Relaxed structures: amorphous Co37B35Fe28

A learned potential made each cell by melting and quenching, and DFT then relaxed it at 0 K.

A cell of the glass, with its volume free (35 B, 37 Co and 28 Fe atoms), relaxed in r2SCAN:
100
Lattice="9.6866 0 0 0 9.6866 0 0 0 9.6866" pbc="T T T"
Fe 6.824 6.264 0.092
B 4.797 6.902 0.432
Fe 5.215 4.234 0.608
B 0.433 3.456 0.661
Co 0.067 9.273 0.721
Fe 2.756 6.276 0.81
B 8.089 7.778 0.922
Co 7.639 0.467 0.976
B 5.73 1.405 1.119
Co 2.319 2.543 1.217
Fe 5.988 8.385 1.332
B 1.483 4.71 1.432
Co 3.836 0.341 1.492
B 1.694 0.595 1.517
Fe 0.124 6.868 1.531
B 3.906 7.907 1.633
B 6.927 4.82 1.77
Co 7.194 2.72 1.889
Co 0.103 1.816 1.985
Co 9.063 4.571 2.124
Co 1.942 8.405 2.135
Co 5.089 6.227 2.285
Co 4.613 2.485 2.375
Co 3.465 4.51 2.379
Co 7.429 6.509 2.624
Fe 8.344 8.72 2.718
B 8.177 1.177 2.934
B 3.21 6.881 2.855
Fe 6.24 0.519 3.006
Fe 1.414 3.465 3.225
Co 1.551 5.867 3.178
Fe 2.372 1.01 3.444
Co 5.892 4.293 3.477
B 9.181 6.286 3.485
B 6.49 8.177 3.466
Co 4.466 8.504 3.477
B 4.344 0.869 3.592
B 0.443 7.718 3.705
Fe 0.215 0.209 3.867
Co 8.827 2.916 3.908
Fe 3.704 5.799 4.512
Co 2.282 8.089 4.516
Fe 3.518 3.204 4.608
Fe 5.974 6.609 4.662
Co 5.472 2.045 4.77
B 7.102 3.177 4.824
Fe 8.01 5.135 4.775
Co 8.274 7.739 4.894
Co 7.804 1.047 4.982
B 1.939 4.654 5.027
B 0.224 4.141 5.118
Co 1.16 2.312 5.284
Co 0.489 6.137 5.339
B 4.144 7.802 5.333
B 1.572 0.245 5.366
Fe 6.064 9.115 5.367
Fe 3.623 0.368 5.496
B 0.647 8.183 5.555
Fe 5.914 4.561 6.027
Co 9.41 0.041 6.273
B 6.675 2.273 6.315
B 4.627 6.394 6.331
Co 8.538 3.149 6.403
B 4.748 2.93 6.559
Co 3.43 4.605 6.634
Fe 2.437 6.868 6.679
B 7.787 8.664 6.661
Co 5.18 1.086 7.077
Fe 1.14 4.418 7.078
Co 6.62 6.903 7.076
Co 1.938 9.124 7.137
Co 4.458 8.366 7.198
Fe 2.876 2.275 7.27
Co 9.419 7.468 7.289
Fe 0.522 1.8 7.427
Fe 8.33 5.252 7.531
B 6.323 9.001 7.482
Co 7.627 0.945 7.644
B 3.56 0.388 8.012
Co 6.365 3.061 8.053
B 4.63 3.965 8.12
B 6.255 4.988 8.255
Fe 4.469 6.071 8.347
B 9.516 3.582 8.429
B 2.286 5.9 8.424
B 0.114 9.59 8.373
B 5.697 7.803 8.808
Co 7.822 8.461 8.789
B 1.515 2.754 8.973
Fe 1.256 7.723 9.094
Fe 5.63 0.19 9.172
Co 1.927 0.723 9.228
Co 2.907 4.189 9.176
Fe 4.22 2.103 9.348
B 8.899 6.793 9.265
Co 9.146 1.873 9.448
Co 0.566 5.269 9.371
Fe 3.541 8.462 9.372
B 6.966 1.98 9.545
Fe 7.894 4.037 9.668

A cell of the glass, with its volume free (35 B, 37 Co and 28 Fe atoms), relaxed in r2SCAN:
100
Lattice="9.7092 0 0 0 9.7092 0 0 0 9.7092" pbc="T T T"
Fe 9.238 0.002 0.078
Co 1.639 1.908 0.126
Fe 6.915 1.205 0.19
B 2.266 6.863 0.35
Fe 5.298 3.315 0.4
Co 6.513 5.412 0.537
Co 4.382 6.683 0.456
Fe 8.471 7.114 0.542
B 8.622 4.979 0.622
Co 2.874 4.047 0.735
B 7.258 8.824 0.662
Co 5.103 9.02 0.849
Fe 9.075 2.195 1.407
B 7.481 3.818 1.385
B 4.665 5.041 1.446
Co 0.813 5.772 1.411
B 3.506 2.196 1.477
B 3.279 8.001 1.457
Co 1.169 8.214 1.543
B 0.901 3.804 1.627
Co 2.863 0.279 1.667
B 0.787 0.518 1.858
Co 5.339 1.421 2.142
Fe 6.556 7.436 2.08
B 6.541 9.533 2.189
Co 8.55 9.118 2.302
B 7.502 1.29 2.35
Co 1.764 2.287 2.525
Co 8.108 5.452 2.525
Co 3.308 6.156 2.536
B 9.408 7.117 2.594
Co 4.235 3.571 2.788
Co 7.011 3.116 3.143
Fe 5.773 5.553 3.199
B 1.387 6.708 3.166
Co 9.42 3.686 3.38
Fe 2.93 8.411 3.545
B 1.608 0.49 3.612
Fe 9.316 1.225 3.627
Fe 1.863 4.482 3.555
Fe 3.619 1.182 3.748
Co 5.255 8.857 3.705
B 5.376 2.226 4.118
Fe 7.812 7.348 4.056
Fe 0.567 8.438 4.088
B 3.795 4.993 4.226
B 4.363 6.823 4.155
Fe 6.921 0.794 4.252
B 5.557 3.969 4.417
Fe 0.03 5.945 4.648
B 5.944 6.986 4.839
B 8.483 9.168 4.782
Co 1.565 2.371 4.912
Co 7.494 4.807 4.957
Co 2.504 6.505 4.968
Fe 3.839 3.113 5.297
B 0.414 3.992 5.285
Co 8.671 2.626 5.428
Co 2.514 0.084 5.509
Co 4.837 0.825 5.831
Co 6.381 2.776 5.848
Fe 4.953 5.415 5.825
Co 6.604 8.641 5.832
Fe 0.321 0.543 5.853
Co 4.267 8.053 5.85
Fe 2.203 4.469 6.276
Fe 9.338 7.773 6.31
B 1.11 6.308 6.508
Fe 7.27 6.506 6.515
B 8.163 9.636 6.453
B 6.585 0.705 6.811
B 3.359 6.226 6.928
Co 9.267 4.964 7.002
Co 2.152 7.894 7.045
B 7.901 3.361 7.125
Fe 3.151 2.103 7.296
Fe 0.574 2.771 7.259
B 3.479 9.575 7.277
Co 8.222 1.446 7.68
Fe 6.385 4.604 7.685
B 9.412 9.364 7.68
Fe 5.226 6.991 7.872
Co 5.716 2.214 8.01
B 8.695 6.747 8.04
Co 5.292 9.387 8.032
Fe 1.557 0.435 8.058
Co 4.043 4.362 8.086
Fe 7.579 8.583 8.268
B 2.164 3.62 8.442
Co 1.785 5.625 8.364
B 7.092 6.457 8.607
B 3.297 6.786 8.555
Co 0.612 7.837 8.795
B 9.437 2.047 9.111
B 9.664 5.798 9.112
Co 7.796 3.35 9.198
Co 3.032 8.683 9.231
Fe 4.046 1.191 9.405
Co 0.434 3.936 9.446
B 6.207 7.5 9.683

A cell of the glass, with its volume free (35 B, 37 Co and 28 Fe atoms), relaxed in r2SCAN:
100
Lattice="9.669 0 0 0 9.669 0 0 0 9.669" pbc="T T T"
Co 8.501 5.899 0.166
Fe 4.544 5.991 0.163
Fe 0.8 4.248 0.39
Co 0.227 7.766 0.355
B 3.623 8.006 0.388
B 6.66 6.571 0.495
B 0.819 9.661 0.59
Co 4.651 3.406 0.729
B 2.947 4.5 0.771
Co 6.686 2.174 0.887
Fe 2.229 6.43 0.925
Co 8.347 0.192 0.971
Co 4.317 0.82 0.976
B 2.184 1.12 1.015
Fe 5.697 8.306 0.979
Co 6.549 4.712 1.231
B 8.776 2.33 1.48
B 8.497 4.269 1.521
Co 2.265 8.789 1.614
Co 7.879 7.566 1.996
Fe 2.534 2.863 2.107
Fe 0.092 6.012 2.079
B 1.853 4.865 2.227
B 5.974 6.392 2.236
B 0.225 8.526 2.3
Co 0.613 0.965 2.367
Co 4.094 7.221 2.377
Fe 6.411 0.529 2.497
Fe 4.106 4.955 2.549
B 4.505 9.209 2.636
Co 4.938 2.474 2.896
Fe 7.355 3.058 2.928
Co 0.231 3.656 2.852
Fe 2.983 0.788 3.062
B 5.884 4.362 3.337
B 8.874 1.874 3.438
Fe 7.836 5.391 3.388
Fe 1.899 6.813 3.358
Co 6.02 8.119 3.532
B 9.465 7.428 3.64
Fe 8.353 9.392 3.656
Co 2.403 4.297 4.065
Fe 1.268 2.137 4.438
B 3.348 2.393 4.351
Fe 3.575 8.335 4.359
Co 1.117 9.041 4.432
B 3.523 6.078 4.47
Co 0.225 5.54 4.599
Co 5.494 5.915 4.574
Fe 7 1.571 4.803
Co 7.824 7.274 4.828
Fe 4.787 0.672 4.913
B 6.839 4.127 4.894
B 2.633 0.755 5.049
B 9.176 1.113 4.975
Co 8.757 3.248 5.059
Co 4.936 3.469 5.154
B 6.563 9.006 5.235
B 1.035 3.916 5.505
B 0.116 7.374 5.474
Co 2.107 6.947 5.776
Co 3.144 4.815 6.155
Co 8.005 5.339 6.171
Fe 8.556 9.144 6.222
B 5.913 5.033 6.327
B 4.987 8.718 6.252
Fe 0.902 0.92 6.506
B 8.379 1.634 6.478
Co 3.166 2.117 6.494
B 5.245 2.064 6.508
Co 2.929 9.088 6.516
B 0.933 8.421 6.651
Co 6.522 7.479 6.772
Co 6.479 0.423 6.965
Co 6.887 3.144 6.95
Co 0.868 5.247 6.969
B 4.407 0.621 7.079
Fe 4.253 6.69 7.091
Fe 9.557 3.123 7.356
B 2.12 3.673 7.433
Co 9.16 7.13 7.567
Fe 4.61 4.022 7.775
B 1.562 2.111 7.913
B 8.902 5.054 8.08
Fe 6.69 5.383 8.279
Fe 2.158 7.662 8.447
Co 0.111 9.383 8.366
Fe 7.975 1.327 8.534
Fe 4.788 8.817 8.468
Co 5.158 1.785 8.563
Co 2.64 5.224 8.562
Fe 2.608 0.437 8.72
B 5.838 7.161 8.709
B 0.723 6.067 8.933
Fe 7.571 8.322 8.913
B 6.219 3.51 9.075
Co 2.783 2.761 9.301
Co 8.215 3.564 9.307
Co 0.467 1.845 9.644
B 6.296 0.376 9.663

A cell of the glass, with its volume free (35 B, 37 Co and 28 Fe atoms), relaxed in r2SCAN:
100
Lattice="9.6844 0 0 0 9.6844 0 0 0 9.6844" pbc="T T T"
Co 1.348 0.803 0.014
Fe 4.041 1.933 0.076
Fe 0.514 3.903 0.108
B 6.648 5.373 0.128
Co 1.412 6.422 0.091
Co 4.063 7.902 0.097
Fe 6.588 7.568 0.208
B 2.882 3.871 0.464
B 3.352 5.608 0.462
Fe 7.873 3.402 0.607
Co 5.73 0.228 0.676
B 7.723 9.296 0.661
B 9.373 0.084 1.051
B 9.622 1.99 1.101
B 5.95 2.319 1.173
Co 1.427 8.547 1.226
B 6.12 4.207 1.351
Co 5.081 5.976 1.413
B 9.624 5.491 1.471
Co 8.83 7.64 1.526
Co 3.496 0.152 1.698
Co 7.781 1.276 1.759
Co 1.993 2.476 1.752
B 5.032 8.117 1.879
Co 4.359 3.485 1.95
Co 1.954 4.926 2.018
Co 7.588 5.519 1.966
Fe 3.136 7.133 2.132
B 1.032 6.779 2.161
Fe 9.38 3.528 2.641
Co 0.488 0.878 2.745
Co 6.685 8.847 2.719
Co 5.226 1.207 2.983
Co 6.713 3.149 3.003
B 2.183 9.172 2.975
B 8.588 9.32 2.96
B 5.695 4.847 3.053
B 7.796 7.154 3.163
B 2.935 3.313 3.272
Co 0.485 8.276 3.52
Co 3.816 5.211 3.612
Fe 9.526 5.937 3.67
Co 5.834 6.77 3.672
Co 4.152 8.626 3.816
Co 2.677 1.305 3.864
Co 7.676 1.019 4.22
Fe 2.109 6.767 4.247
B 8.226 3.004 4.26
Fe 1.459 4.177 4.308
Fe 7.475 5.085 4.35
Fe 4.615 3.132 4.499
B 5.956 9.47 4.563
B 9.431 0.002 4.683
B 2.235 8.91 4.67
B 5.839 1.578 4.934
Co 0.203 2.025 4.892
B 4.13 6.732 4.888
Fe 7.841 8.167 4.952
Fe 4.108 0.569 5.612
Co 5.336 5.156 5.575
B 0.887 5.765 5.613
Fe 9.221 4.069 5.757
Fe 2.468 2.729 5.852
Co 6.994 2.903 5.857
B 6.807 6.532 5.874
Co 5.44 7.967 5.919
Co 1.576 0.457 6.045
Co 2.947 5.261 5.988
Fe 0.541 7.95 5.993
Co 3.149 8.013 6.214
B 7.233 4.858 6.391
Fe 6.553 0.528 6.55
Fe 8.866 0.217 6.646
Fe 8.664 6.302 6.679
Co 4.697 2.534 6.963
B 1.966 6.622 7.039
B 8.208 2.048 7.125
B 4.489 4.691 7.297
B 6.089 3.915 7.394
Co 7.153 8.046 7.533
Fe 0.627 2.424 7.579
Fe 0.872 4.929 7.58
Fe 2.824 1.168 7.801
B 0.717 0.308 7.915
Fe 6.221 5.896 7.867
Fe 2.823 3.763 8.048
Co 8.172 3.882 7.986
B 0.501 6.931 8.014
B 5.087 7.595 8.047
Co 4.864 9.576 8.064
Co 3.591 6.226 8.189
Fe 2.062 8.402 8.271
Fe 6.441 2.033 8.604
B 7.089 9.641 8.695
Fe 9.234 8.515 8.858
Co 8.677 1.284 9.028
Fe 8.601 6.007 9.236
Co 4.987 4.23 9.261
B 2.032 2.563 9.369
B 3.262 9.636 9.468
